Relaxed point defects in Ga5AsAlSb5 (P3m1)

Each is one defect in a periodic cell, named by the atoms that it adds and removes. Nearby atoms may have rearranged, and its site needn't be the most stable one. Unless it was free, the lattice is the bulk crystal's, which may come from another functional.

One interstitial Ga atom (Al16As16Ga81Sb80, charge +1), relaxed in r2SCAN+rVV10:
193
Lattice="17.0038 0 0 8.5019 14.7257 0 0 0 21.047" pbc="T T T"
As 4.291 2.476 2.441
As 12.701 2.474 2.438
As 8.494 9.764 2.439
As 8.496 2.455 2.454
As 16.999 2.464 2.459
As 6.374 6.131 2.454
As 10.62 6.13 2.455
As 14.87 6.135 2.459
As 19.127 6.137 2.459
As 12.749 9.809 2.459
As 16.997 9.813 2.46
As 21.245 9.81 2.459
As 10.634 13.485 2.458
As 14.88 13.494 2.459
As 19.119 13.495 2.459
As 23.361 13.49 2.458
Al 2.189 1.261 3.136
Al 14.804 1.265 3.138
Al 8.495 12.193 3.138
Al 6.388 1.223 3.158
Al 10.604 1.224 3.158
Al 4.253 4.921 3.16
Al 8.497 4.907 3.164
Al 12.742 4.919 3.161
Al 17 4.927 3.164
Al 6.361 8.575 3.158
Al 10.631 8.575 3.158
Al 14.874 8.588 3.165
Al 19.122 8.589 3.165
Al 12.768 12.259 3.162
Al 17 12.267 3.166
Al 21.232 12.259 3.164
Ga 17.003 0.004 4.466
Sb 6.389 1.214 5.837
Sb 10.605 1.214 5.838
Sb 4.248 4.918 5.84
Sb 8.499 4.904 5.844
Sb 12.752 4.922 5.839
Sb 17.003 4.922 5.838
Sb 6.355 8.575 5.837
Sb 10.638 8.582 5.836
Sb 14.877 8.587 5.843
Sb 19.123 8.589 5.843
Sb 12.767 12.259 5.837
Sb 17.002 12.265 5.844
Sb 21.236 12.259 5.839
Sb 2.183 1.252 5.865
Sb 14.808 1.258 5.869
Sb 8.491 12.192 5.87
Ga 4.339 2.499 6.82
Ga 8.497 2.457 6.782
Ga 12.655 2.5 6.818
Ga 16.999 2.48 6.777
Ga 6.378 6.127 6.779
Ga 10.62 6.132 6.775
Ga 14.877 6.139 6.776
Ga 19.128 6.141 6.776
Ga 8.492 9.709 6.818
Ga 12.755 9.81 6.775
Ga 17 9.814 6.773
Ga 21.245 9.811 6.775
Ga 10.647 13.471 6.777
Ga 14.882 13.491 6.775
Ga 19.121 13.492 6.775
Ga 23.349 13.482 6.783
Sb 4.255 2.454 9.45
Sb 8.5 2.453 9.422
Sb 12.747 2.456 9.448
Sb 17.005 2.454 9.419
Sb 6.375 6.13 9.419
Sb 10.623 6.132 9.417
Sb 14.877 6.134 9.417
Sb 19.128 6.136 9.417
Sb 8.499 9.808 9.448
Sb 12.753 9.811 9.417
Sb 17.003 9.814 9.415
Sb 21.252 9.813 9.416
Sb 10.63 13.491 9.42
Sb 14.878 13.493 9.417
Sb 19.125 13.496 9.417
Sb 23.374 13.494 9.425
Ga 2.121 1.219 10.335
Ga 6.385 1.216 10.342
Ga 10.618 1.218 10.342
Ga 14.882 1.224 10.335
Ga 4.247 4.917 10.342
Ga 8.5 4.906 10.337
Ga 12.752 4.918 10.342
Ga 17.003 4.911 10.334
Ga 6.364 8.581 10.341
Ga 10.636 8.582 10.341
Ga 14.881 8.588 10.335
Ga 19.126 8.589 10.335
Ga 8.5 12.272 10.335
Ga 12.758 12.263 10.335
Ga 17.003 12.266 10.335
Ga 21.246 12.264 10.336
Sb 2.123 1.225 12.982
Sb 6.377 1.223 12.986
Sb 10.625 1.224 12.987
Sb 14.88 1.226 12.982
Sb 4.249 4.909 12.986
Sb 8.501 4.907 12.982
Sb 12.753 4.91 12.986
Sb 17.003 4.908 12.981
Sb 6.373 8.588 12.986
Sb 10.628 8.589 12.986
Sb 14.878 8.588 12.982
Sb 19.128 8.588 12.982
Sb 8.501 12.272 12.982
Sb 12.752 12.269 12.982
Sb 17.003 12.269 12.981
Sb 21.253 12.27 12.983
Ga 4.25 2.453 13.896
Ga 8.5 2.454 13.897
Ga 12.752 2.454 13.896
Ga 17.003 2.456 13.899
Ga 6.376 6.134 13.898
Ga 10.625 6.135 13.898
Ga 14.879 6.136 13.899
Ga 19.127 6.136 13.898
Ga 8.5 9.816 13.896
Ga 12.753 9.816 13.899
Ga 17.003 9.816 13.898
Ga 21.251 9.817 13.899
Ga 10.628 13.497 13.898
Ga 14.877 13.495 13.899
Ga 19.127 13.495 13.899
Ga 23.378 13.498 13.897
Sb 4.247 2.451 16.542
Sb 8.5 2.453 16.542
Sb 12.752 2.452 16.542
Sb 17.002 2.455 16.547
Sb 6.375 6.132 16.543
Sb 10.624 6.134 16.542
Sb 14.877 6.135 16.545
Sb 19.126 6.135 16.545
Sb 8.498 9.816 16.542
Sb 12.752 9.815 16.545
Sb 17.002 9.815 16.544
Sb 21.25 9.816 16.545
Sb 10.628 13.496 16.546
Sb 14.876 13.495 16.545
Sb 19.126 13.495 16.545
Sb 23.376 13.496 16.545
Ga 2.123 1.225 17.458
Ga 6.375 1.224 17.453
Ga 10.625 1.224 17.452
Ga 14.877 1.225 17.456
Ga 4.248 4.907 17.453
Ga 8.5 4.906 17.457
Ga 12.751 4.908 17.453
Ga 17.002 4.908 17.462
Ga 6.372 8.587 17.452
Ga 10.626 8.588 17.452
Ga 14.877 8.589 17.46
Ga 19.126 8.588 17.46
Ga 8.5 12.27 17.456
Ga 12.752 12.268 17.462
Ga 17.001 12.268 17.46
Ga 21.252 12.269 17.462
Sb 2.127 1.227 20.107
Sb 6.379 1.22 20.098
Sb 10.62 1.222 20.098
Sb 14.872 1.23 20.104
Sb 4.247 4.913 20.098
Sb 8.502 4.908 20.103
Sb 12.754 4.915 20.098
Sb 17.003 4.908 20.11
Sb 6.369 8.585 20.098
Sb 10.633 8.587 20.097
Sb 14.878 8.59 20.105
Sb 19.128 8.59 20.106
Sb 8.5 12.264 20.104
Sb 12.753 12.269 20.109
Sb 17.003 12.269 20.105
Sb 21.253 12.271 20.11
Ga 4.26 2.459 21.014
Ga 8.498 2.454 21.028
Ga 12.737 2.461 21.011
Ga 17.001 2.45 21.02
Ga 6.375 6.133 21.028
Ga 10.625 6.135 21.029
Ga 14.877 6.137 21.033
Ga 19.128 6.137 21.034
Ga 8.499 9.801 21.012
Ga 12.753 9.815 21.034
Ga 17.003 9.817 21.035
Ga 21.252 9.817 21.034
Ga 10.623 13.497 21.02
Ga 14.879 13.496 21.034
Ga 19.126 13.497 21.034
Ga 23.382 13.501 21.019

Ga in place of one Sb atom (Al16As16Ga81Sb79, charge -2), relaxed in r2SCAN+rVV10:
192
Lattice="17.0038 0 0 8.5019 14.7257 0 0 0 21.047" pbc="T T T"
As 4.249 2.454 2.458
As 8.501 2.452 2.464
As 12.752 2.455 2.461
As 17.003 2.453 2.456
As 6.376 6.134 2.461
As 10.628 6.135 2.46
As 14.877 6.133 2.456
As 19.129 6.131 2.457
As 8.501 9.818 2.459
As 12.753 9.816 2.461
As 17.003 9.814 2.459
As 21.253 9.816 2.463
As 10.624 13.498 2.458
As 14.876 13.497 2.46
As 19.129 13.498 2.46
As 23.38 13.497 2.46
Al 2.121 1.23 3.162
Al 6.372 1.229 3.166
Al 10.631 1.23 3.168
Al 14.882 1.23 3.163
Al 4.249 4.907 3.165
Al 8.503 4.909 3.166
Al 12.755 4.909 3.167
Al 17.003 4.904 3.162
Al 6.377 8.59 3.165
Al 10.627 8.591 3.165
Al 14.878 8.585 3.166
Al 19.129 8.585 3.166
Al 8.501 12.274 3.168
Al 12.748 12.273 3.167
Al 17.003 12.271 3.166
Al 21.258 12.274 3.168
Sb 2.124 1.225 5.843
Sb 6.377 1.224 5.847
Sb 10.627 1.224 5.849
Sb 14.878 1.225 5.844
Sb 4.252 4.906 5.845
Sb 8.502 4.906 5.847
Sb 12.752 4.906 5.847
Sb 17.004 4.906 5.843
Sb 6.377 8.587 5.847
Sb 10.627 8.587 5.847
Sb 14.877 8.587 5.847
Sb 19.129 8.587 5.847
Sb 8.5 12.267 5.848
Sb 12.751 12.268 5.848
Sb 17.003 12.268 5.847
Sb 21.254 12.267 5.849
Ga 4.249 2.452 6.774
Ga 8.501 2.452 6.777
Ga 12.754 2.452 6.777
Ga 17.003 2.453 6.777
Ga 6.376 6.133 6.778
Ga 10.628 6.134 6.779
Ga 14.879 6.133 6.777
Ga 19.129 6.132 6.775
Ga 8.502 9.816 6.78
Ga 12.752 9.815 6.78
Ga 17.003 9.814 6.778
Ga 21.254 9.814 6.779
Ga 10.625 13.498 6.777
Ga 14.877 13.496 6.777
Ga 19.128 13.496 6.779
Ga 23.379 13.498 6.777
Sb 4.25 2.454 9.417
Sb 8.506 2.453 9.422
Sb 12.759 2.454 9.419
Sb 17.005 2.455 9.418
Sb 6.377 6.135 9.423
Sb 10.634 6.136 9.424
Sb 14.885 6.132 9.421
Sb 19.128 6.132 9.419
Sb 8.504 9.824 9.426
Sb 12.758 9.819 9.425
Sb 17.008 9.815 9.424
Sb 21.256 9.819 9.424
Sb 10.627 13.506 9.42
Sb 14.88 13.499 9.422
Sb 19.132 13.499 9.424
Sb 23.381 13.505 9.42
Ga 6.377 1.23 10.34
Ga 10.634 1.229 10.342
Ga 4.251 4.906 10.345
Ga 8.506 4.91 10.339
Ga 12.76 4.907 10.347
Ga 6.38 8.591 10.339
Ga 10.63 8.592 10.34
Ga 14.882 8.586 10.344
Ga 19.133 8.585 10.343
Ga 8.503 12.279 10.348
Ga 12.751 12.275 10.343
Ga 17.006 12.271 10.342
Ga 21.26 12.274 10.343
Ga 2.128 1.23 10.357
Ga 14.88 1.229 10.358
Ga 17.007 4.908 10.361
Sb 6.369 1.227 12.987
Sb 10.636 1.227 12.987
Sb 2.079 1.255 12.99
Sb 14.923 1.251 12.99
Sb 17.007 4.847 12.994
Sb 4.247 4.901 12.993
Sb 8.506 4.909 12.986
Sb 12.765 4.901 12.993
Sb 6.379 8.59 12.986
Sb 10.628 8.591 12.987
Sb 14.879 8.576 12.99
Sb 19.128 8.576 12.988
Sb 8.5 12.284 12.994
Sb 12.741 12.276 12.989
Sb 17.002 12.267 12.989
Sb 21.259 12.273 12.988
Ga 4.23 2.438 13.91
Ga 8.503 2.449 13.896
Ga 12.774 2.438 13.912
Ga 6.373 6.133 13.901
Ga 10.637 6.134 13.902
Ga 14.905 6.119 13.914
Ga 19.109 6.119 13.911
Ga 8.503 9.827 13.902
Ga 12.758 9.82 13.901
Ga 17.003 9.811 13.904
Ga 21.25 9.817 13.897
Ga 10.626 13.528 13.915
Ga 14.874 13.497 13.902
Ga 19.128 13.498 13.903
Ga 23.374 13.524 13.913
Ga 17.001 2.448 14.13
Sb 8.506 2.453 16.543
Sb 6.378 6.135 16.55
Sb 12.756 9.817 16.548
Sb 21.255 9.816 16.544
Sb 4.226 2.423 16.558
Sb 12.788 2.418 16.56
Ga 17 2.441 16.551
Sb 10.645 6.132 16.552
Sb 14.937 6.109 16.562
Sb 19.094 6.117 16.56
Sb 8.507 9.835 16.552
Sb 17.005 9.805 16.555
Sb 14.875 13.497 16.553
Sb 19.131 13.498 16.554
Sb 23.364 13.55 16.562
Sb 10.637 13.558 16.563
Ga 1.951 1.345 17.387
Ga 15.057 1.333 17.393
Ga 17.019 4.687 17.382
Ga 4.239 4.895 17.427
Ga 12.786 4.891 17.425
Ga 14.87 8.561 17.444
Ga 19.141 8.568 17.45
Ga 8.502 12.31 17.426
Ga 12.729 12.274 17.445
Ga 21.272 12.271 17.449
Ga 6.372 1.237 17.451
Ga 10.639 1.24 17.451
Ga 8.51 4.91 17.453
Ga 6.384 8.594 17.453
Ga 10.628 8.591 17.454
Ga 17.003 12.266 17.455
Sb 2.127 1.228 20.067
Sb 6.376 1.229 20.105
Sb 10.632 1.229 20.106
Sb 14.878 1.226 20.073
Sb 4.253 4.905 20.091
Sb 8.505 4.91 20.106
Sb 12.759 4.905 20.09
Sb 17.008 4.903 20.064
Sb 6.379 8.59 20.105
Sb 10.631 8.592 20.106
Sb 14.879 8.581 20.1
Sb 19.133 8.58 20.104
Sb 8.501 12.276 20.09
Sb 12.747 12.274 20.101
Sb 17.003 12.268 20.107
Sb 21.258 12.27 20.104
Ga 4.234 2.447 21.025
Ga 12.771 2.45 21.029
Ga 8.503 2.452 21.033
Ga 17.004 2.453 21.019
Ga 6.372 6.132 21.029
Ga 10.638 6.134 21.028
Ga 14.897 6.119 21.023
Ga 19.116 6.116 21.024
Ga 8.504 9.826 21.027
Ga 12.761 9.821 21.03
Ga 17.004 9.811 21.027
Ga 21.252 9.817 21.032
Ga 10.621 13.52 21.025
Ga 14.875 13.498 21.029
Ga 19.13 13.498 21.029
Ga 23.382 13.515 21.028
